Relaxed crystal structures

ScGaAl2O6 (R3), relaxed in r2SCAN:
{"group": "R3", "cell": {"a": 4.948, "c": 13.5}, "sites": [["Sc", "3a", 0, 0, 0.357], ["Al", "3a", 0, 0, 0.147], ["Ga", "3a", 0, 0, 0.6355], ["Al", "3a", 0, 0, 0.8425], ["O", "9b", 0.313, 0.0059, 0.2402], ["O", "9b", 0.6877, 0.9686, 0.7489]]}

ScGaAl2O6 (R3), relaxed in r2SCAN:
{"group": "R3", "cell": {"a": 4.969, "c": 13.249}, "sites": [["Sc", "3a", 0, 0, 0.357], ["Al", "3a", 0, 0, 0.1423], ["Al", "3a", 0, 0, 0.6403], ["Ga", "3a", 0, 0, 0.8491], ["O", "9b", 0.2968, -0.0222, 0.2375], ["O", "9b", 0.6851, 0.9577, 0.7397]]}

ScGa2AlO6 (R3), relaxed in r2SCAN:
{"group": "R3", "cell": {"a": 5.01, "c": 13.529}, "sites": [["Sc", "3a", 0, 0, 0.357], ["Al", "3a", 0, 0, 0.1448], ["Ga", "3a", 0, 0, 0.6377], ["Ga", "3a", 0, 0, 0.8471], ["O", "9b", 0.2995, -0.0078, 0.2395], ["O", "9b", 0.6821, 0.9645, 0.7452]]}

ScGaAl2O6 (Cm), relaxed in r2SCAN:
{"group": "Cm", "cell": {"a": 12.254, "b": 3.034, "c": 5.823, "beta": 103.41}, "sites": [["Al", "2a", 0.0905, 0, 0.7946], ["Ga", "2a", 0.9043, 0, 0.2035], ["Sc", "2a", 0.6593, 0, 0.3224], ["Al", "2a", 0.3491, 0, 0.693], ["O", "2a", 0.1656, 0, 0.0926], ["O", "2a", 0.8467, 0, 0.8856], ["O", "2a", 0.1812, 0, 0.5925], ["O", "2a", 0.8362, 0, 0.458], ["O", "2a", 0.4898, 0, 0.2572], ["O", "2a", 0.5103, 0, 0.7485]]}

ScGaAl2O6 (Pna21), relaxed in r2SCAN:
{"group": "Pna2_1", "cell": {"a": 4.978, "b": 8.61, "c": 9.366}, "sites": [["Al", "4a", 0.6901, 0.8358, 0], ["Sc", "4a", 0.1911, 0.3541, 0.7829], ["Ga", "4a", 0.8143, 0.6532, 0.6914], ["Al", "4a", 0.6797, 0.4808, 0.9945], ["O", "4a", 0.3528, 0.8377, 0.8919], ["O", "4a", 0.0078, 0.4897, 0.614], ["O", "4a", 0.4645, 0.6595, 0.6315], ["O", "4a", 0.5223, 0.6792, 0.1102], ["O", "4a", 0.8247, 0.3434, 0.8718], ["O", "4a", 0.36, 0.512, 0.9049]]}
